Relaxed structures: SiSbSe3

Sheets with different numbers of (0001) layers were taken from layered SiSbSe3, stacked as in the bulk. Indices refer to the conventional cell of the ordered crystal (R-3). Each sheet stands free in vacuum, and its atoms and in-plane lattice relaxed.

SiSbSe3 (R-3), relaxed in r2SCAN+D3(BJ)-ATM+SOC (our DFT code):
{"group": "R-3", "cell": {"a": 6.703, "c": 20.5}, "sites": [["Sb", "6c", 0, 0, 0.1661], ["Se", "18f", 0.0006, 0.675, 0.5896], ["Si", "6c", 0, 0, 0.4443]]}

A sheet of SiSbSe3 (R-3), 1 layer, relaxed in HSE06+D3 (VASP):
10
Lattice="6.673 0 0 -3.3365 5.779 0 0 0 16.7428" pbc="T T F"
Se 1.087 1.97 6.541
Se -2.174 3.853 6.541
Se 1.087 5.736 6.541
Si 0 3.853 7.233
Sb 0 0 8.371
Sb 3.337 1.926 8.371
Si 0 3.853 9.509
Se -1.087 1.97 10.201
Se 2.174 3.853 10.201
Se -1.087 5.736 10.201

A sheet of SiSbSe3 (R-3), 1 layer, relaxed in rVV10 (our DFT code):
10
Lattice="6.8003 0 0 -3.4002 5.8892 0 0 0 16.7428" pbc="T T F"
Se 1.104 2.014 6.493
Se -2.208 3.926 6.493
Se 1.104 5.839 6.493
Si 0 3.926 7.217
Sb 0 0 8.372
Sb 3.4 1.963 8.371
Si 0 3.926 9.526
Se -1.104 2.014 10.25
Se 2.208 3.926 10.25
Se -1.104 5.839 10.25

A sheet of SiSbSe3 (R-3), 1 layer, relaxed in r2SCAN+D3(BJ) (our DFT code):
10
Lattice="6.6894 0 0 -3.3447 5.7932 0 0 0 16.7428" pbc="T T F"
Se 1.088 1.978 6.529
Se -2.175 3.862 6.529
Se 1.088 5.746 6.529
Si 0 3.862 7.231
Sb 0 0 8.371
Sb 3.345 1.931 8.371
Si 0 3.862 9.512
Se -1.088 1.978 10.214
Se 2.175 3.862 10.214
Se -1.088 5.746 10.214

A sheet of SiSbSe3 (R-3), 1 layer, relaxed in r2SCAN+D3(BJ)-ATM+SOC (our DFT code):
10
Lattice="6.6929 0 0 -3.3465 5.7962 0 0 0 16.7428" pbc="T T F"
Se 1.088 1.98 6.529
Se -2.176 3.864 6.529
Se 1.088 5.748 6.529
Si 0 3.864 7.23
Sb 0 0 8.371
Sb 3.346 1.932 8.371
Si 0 3.864 9.512
Se -1.088 1.98 10.214
Se 2.176 3.864 10.214
Se -1.088 5.748 10.214

A sheet of SiSbSe3 (R-3), 2 layers, relaxed in HSE06+D3 (VASP):
20
Lattice="6.6748 0 0 -3.3374 5.7806 0 0 0 23.4711" pbc="T T F"
Se 1.082 1.968 6.439
Se -2.174 3.859 6.439
Se 1.092 5.734 6.439
Si 0 3.854 7.132
Sb 0 0 8.251
Sb 3.337 1.927 8.276
Si 0 3.854 9.407
Se -1.093 1.971 10.092
Se 2.177 3.848 10.092
Se -1.084 5.742 10.092
Se 4.498 0.006 13.38
Se 1.093 1.882 13.38
Se 4.421 3.892 13.38
Si 0 0 14.064
Sb 3.337 1.927 15.195
Sb 0 3.854 15.22
Si 0 0 16.339
Se -1.082 1.886 17.032
Se 2.246 3.9 17.032
Se -1.163 5.775 17.032

A sheet of SiSbSe3 (R-3), 2 layers, relaxed in rVV10 (our DFT code):
20
Lattice="6.8146 0 0 -3.4073 5.9016 0 0 0 23.4711" pbc="T T F"
Se 1.1 2.018 6.482
Se -2.21 3.94 6.482
Se 1.109 5.845 6.482
Si 0 3.934 7.205
Sb 0 0 8.347
Sb 3.407 1.967 8.354
Si 0 3.934 9.515
Se -1.113 2.019 10.232
Se 2.216 3.928 10.232
Se -1.103 5.856 10.232
Se 4.599 0.006 13.239
Se 1.113 1.916 13.239
Se 4.51 3.98 13.239
Si 0 0 13.956
Sb 3.407 1.967 15.117
Sb 0 3.934 15.124
Si 0 0 16.266
Se -1.1 1.916 16.989
Se 2.298 3.991 16.989
Se -1.198 5.897 16.989

A sheet of SiSbSe3 (R-3), 2 layers, relaxed in r2SCAN+D3(BJ) (our DFT code):
20
Lattice="6.6925 0 0 -3.3462 5.7959 0 0 0 23.4711" pbc="T T F"
Se 1.084 1.979 6.496
Se -2.174 3.867 6.496
Se 1.09 5.745 6.496
Si 0 3.864 7.201
Sb 0 0 8.321
Sb 3.346 1.932 8.339
Si 0 3.864 9.483
Se -1.093 1.977 10.174
Se 2.181 3.86 10.174
Se -1.087 5.754 10.174
Se 4.512 0.004 13.297
Se 1.094 1.887 13.297
Se 4.433 3.906 13.297
Si 0 0 13.988
Sb 3.346 1.932 15.132
Sb 0 3.864 15.15
Si 0 0 16.27
Se -1.084 1.885 16.975
Se 2.256 3.914 16.975
Se -1.172 5.792 16.975

A sheet of SiSbSe3 (R-3), 2 layers, relaxed in r2SCAN+D3(BJ)-ATM+SOC (our DFT code):
20
Lattice="6.6975 0 0 -3.3488 5.8002 0 0 0 23.4711" pbc="T T F"
Se 1.085 1.982 6.466
Se -2.175 3.87 6.466
Se 1.09 5.749 6.466
Si 0 3.867 7.172
Sb 0 0 8.292
Sb 3.349 1.933 8.312
Si 0 3.867 9.455
Se -1.093 1.98 10.147
Se 2.181 3.864 10.147
Se -1.088 5.757 10.147
Se 4.517 0.003 13.324
Se 1.093 1.887 13.324
Se 4.436 3.91 13.324
Si 0 0 14.016
Sb 3.349 1.933 15.159
Sb 0 3.867 15.179
Si 0 0 16.299
Se -1.085 1.885 17.005
Se 2.259 3.918 17.005
Se -1.174 5.797 17.005
